Relaxed structures from a DFT study of the aqueous oxidation of the Si-H bond of Si(SiH3)3-H (a cluster model of silicon) by H2O2 with H3O⁺; 3 further explicit waters, its parts already together, one-step oxidation

They can include metastable forms and fragments. Learned potentials proposed many of the starting structures.

The reactants' complex (21 H, 6 O and 4 Si atoms, charge +1, singlet), relaxed in B3LYP-D4 in a continuum of water:
31
pbc="F F F"
Si 2.002 -0.281 -2.542
Si 1.568 -0.205 -0.238
Si 3.274 -1.271 0.969
Si 1.379 2.026 0.463
H 0.286 -0.909 0.023
O -2.335 0.185 -2.603
O -1.838 1.414 -2.052
O -2.391 1.884 0.614
O -2.323 -0.446 1.588
O -0.305 -0.692 3.182
O -2.182 -1.776 -0.665
H 0.913 0.413 -3.283
H 2.081 -1.683 -3.031
H 3.286 0.403 -2.85
H 2.981 -1.24 2.427
H 3.415 -2.691 0.55
H 4.569 -0.58 0.735
H 0.466 2.794 -0.422
H 2.718 2.671 0.428
H 0.864 2.091 1.857
H -2.234 -0.466 -1.861
H -3.278 2.274 0.653
H -2.202 1.748 -0.345
H -2.359 0.531 1.231
H 0.26 0.098 3.17
H -0.902 1.426 -2.327
H -1.498 -0.556 2.18
H 0.289 -1.426 2.956
H -2.232 -1.033 0.771
H -2.908 -2.408 -0.799
H -1.366 -2.293 -0.778

The products' complex (21 H, 6 O and 4 Si atoms, charge +1, singlet), relaxed in B3LYP-D4 in a continuum of water:
31
pbc="F F F"
Si 3.42 -0.009 -1.452
Si 1.769 0.689 0.073
Si 2.751 1.479 2.054
Si 0.468 2.391 -0.906
H 0.331 -1.127 -0.201
O -1.952 -3 1.05
O 0.809 -0.622 0.517
O -2.833 0.86 0.941
O -2.599 0.029 -1.68
O -1.246 -0.763 2.089
O -0.749 -1.935 -1.19
H 4.286 -1.059 -0.852
H 4.269 1.151 -1.833
H 2.794 -0.564 -2.682
H 1.704 1.877 3.033
H 3.589 2.666 1.74
H 3.609 0.435 2.674
H 1.357 3.509 -1.323
H -0.249 1.888 -2.109
H -0.538 2.918 0.053
H -1.528 -2.818 0.177
H -0.376 -0.626 1.582
H -3.755 0.767 1.229
H -2.823 0.597 -0.013
H -1.502 -3.783 1.404
H -2.273 0.737 -2.26
H -3.428 -0.269 -2.089
H -1.559 -1.694 1.783
H -1.917 -0.092 1.667
H -1.409 -1.261 -1.486
H -0.419 -2.368 -1.993
